Relaxed point defects in SrTi2Al20 (Fd-3m)

Each is one defect in a periodic cell, named by the atoms that it adds and removes. Nearby atoms may have rearranged, and its site needn't be the most stable one. Unless it was free, the lattice is the bulk crystal's, which may come from another functional.

One interstitial H atom (Al40HSr2Ti4), relaxed in r2SCAN with the lattice free:
47
Lattice="7.324 -7.3685 -0.0078 7.3309 0.0148 7.3309 -7.3318 0 7.3318" pbc="T T T"
Ti 3.672 -3.703 0.003
Al 0.022 -0.006 0.029
Al 3.866 -5.541 1.842
Al 1.842 -3.508 1.849
Al 4.539 -2.862 2.564
Al 6.22 -6.525 2.81
Al 0.864 -1.14 2.828
Al 3.582 -0.297 3.589
Ti -0.004 -3.703 3.679
Al 7.319 -3.688 3.66
Ti -3.657 -0.01 3.682
Al 1.836 -5.541 3.873
Al 4.53 -4.827 4.537
Al 2.557 -2.862 4.546
Al 8.181 -6.522 4.801
Al 5.501 -7.182 5.508
Al 0.202 -1.863 5.521
Sr 5.508 -1.846 5.515
Al 2.803 -6.525 6.227
Al 0.869 -4.569 6.244
Al 11.881 -6.25 6.501
Al 6.477 -4.816 6.484
Al 8.443 -2.79 6.518
Al 2.558 -0.855 6.463
Al 9.17 -5.536 7.138
Al 3.653 -3.688 7.326
Ti 0.007 -0.013 7.346
Al -1.818 -1.863 7.541
Al 4.794 -6.522 8.188
Al -1.094 -4.569 8.208
Al 0.875 -2.566 8.213
Al -4.511 -1.14 8.203
Al 6.511 -2.79 8.45
Al 4.536 -0.852 8.462
Sr 1.873 -5.542 9.212
Al 7.131 -5.536 9.176
Al 1.839 -0.194 9.177
Al -0.876 -0.855 9.897
Al 4.807 -4.449 10.053
Al 2.811 -2.537 10.149
Al 5.503 -1.833 10.822
H 3.663 -5.59 11.002
Al 6.494 -6.25 11.888
Al 1.123 -0.852 11.875
Al 2.714 -4.449 12.146
Al 3.483 -1.833 12.842
Al 5.512 -3.884 12.851
